Relaxed crystal structures

La3GaO6 (Cmc21), relaxed in HSE06:
{"group": "Cmc2_1", "cell": {"a": 9.393, "b": 11.815, "c": 5.67}, "sites": [["La", "4a", 0, 0.1047, 0], ["La", "8b", 0.1939, 0.3929, 0.0384], ["Ga", "4a", 0, 0.308, 0.5768], ["O", "4a", 0, 0.2869, 0.254], ["O", "4a", 0, 0.4539, 0.7025], ["O", "8b", 0.1514, 0.2395, 0.7382], ["O", "8b", 0.1591, 0.0115, 0.2723]]}

LaScO3 (Pnma), relaxed in HSE06:
{"group": "Pnma", "cell": {"a": 5.791, "b": 8.086, "c": 5.66}, "sites": [["La", "4c", 0.0452, 0.25, 0.4881], ["Sc", "4a", 0, 0, 0], ["O", "4c", 0.4659, 0.25, 0.5998], ["O", "8d", 0.2043, 0.5533, 0.7044]]}

La2ZnTiO6 (P21/c), relaxed in HSE06:
{"group": "P2_1/c", "cell": {"a": 5.55, "b": 5.642, "c": 9.633, "beta": 125.14}, "sites": [["La", "4e", 0.2584, 0.0427, 0.7492], ["Zn", "2a", 0, 0, 0], ["Ti", "2d", 0.5, 0, 0.5], ["O", "4e", 0.1759, 0.0234, 0.26], ["O", "4e", 0.2631, 0.6993, 0.0432], ["O", "4e", 0.3481, 0.2189, 0.0465]]}

La2ZnTiO6 (P21/c), relaxed in r2SCAN:
{"group": "P2_1/c", "cell": {"a": 5.568, "b": 5.629, "c": 9.65, "beta": 125.17}, "sites": [["La", "4e", 0.2572, 0.0387, 0.7492], ["Zn", "2a", 0, 0, 0], ["Ti", "2d", 0.5, 0, 0.5], ["O", "4e", 0.1773, 0.0204, 0.2588], ["O", "4e", 0.2628, 0.7024, 0.0421], ["O", "4e", 0.3432, 0.2193, 0.0446]]}

La2MgTiO6 (P21/c), relaxed in HSE06:
{"group": "P2_1/c", "cell": {"a": 5.538, "b": 5.59, "c": 9.599, "beta": 125.14}, "sites": [["La", "4e", 0.2573, 0.0358, 0.7495], ["Mg", "2a", 0, 0, 0], ["Ti", "2d", 0.5, 0, 0.5], ["O", "4e", 0.1786, 0.0195, 0.2579], ["O", "4e", 0.2637, 0.7062, 0.0413], ["O", "4e", 0.3377, 0.2208, 0.0434]]}

La2MgZrO6 (P21/c), relaxed in HSE06:
{"group": "P2_1/c", "cell": {"a": 5.652, "b": 5.781, "c": 9.884, "beta": 125.18}, "sites": [["La", "4e", 0.261, 0.0453, 0.7488], ["Mg", "2a", 0, 0, 0], ["Zr", "2d", 0.5, 0, 0.5], ["O", "4e", 0.1526, 0.0335, 0.2517], ["O", "4e", 0.257, 0.7027, 0.0512], ["O", "4e", 0.3512, 0.207, 0.0543]]}

Ca2LaTaO6 (Pc), relaxed in HSE06:
{"group": "Pc", "cell": {"a": 5.655, "b": 5.899, "c": 9.93, "beta": 124.58}, "sites": [["Ca", "2a", 0, 0.1975, 0], ["Ca", "2a", 0.2284, 0.2466, 0.7448], ["La", "2a", 0.4593, 0.3038, 0.4895], ["Ta", "2a", 0.7268, 0.2475, 0.2428], ["O", "2a", 0.067, 0.0698, 0.2972], ["O", "2a", 0.3918, 0.4291, 0.1927], ["O", "2a", 0.4827, 0.0302, 0.6736], ["O", "2a", 0.6166, 0.3003, 0.0162], ["O", "2a", 0.8426, 0.1938, 0.4722], ["O", "2a", 0.9716, 0.4725, 0.8137]]}
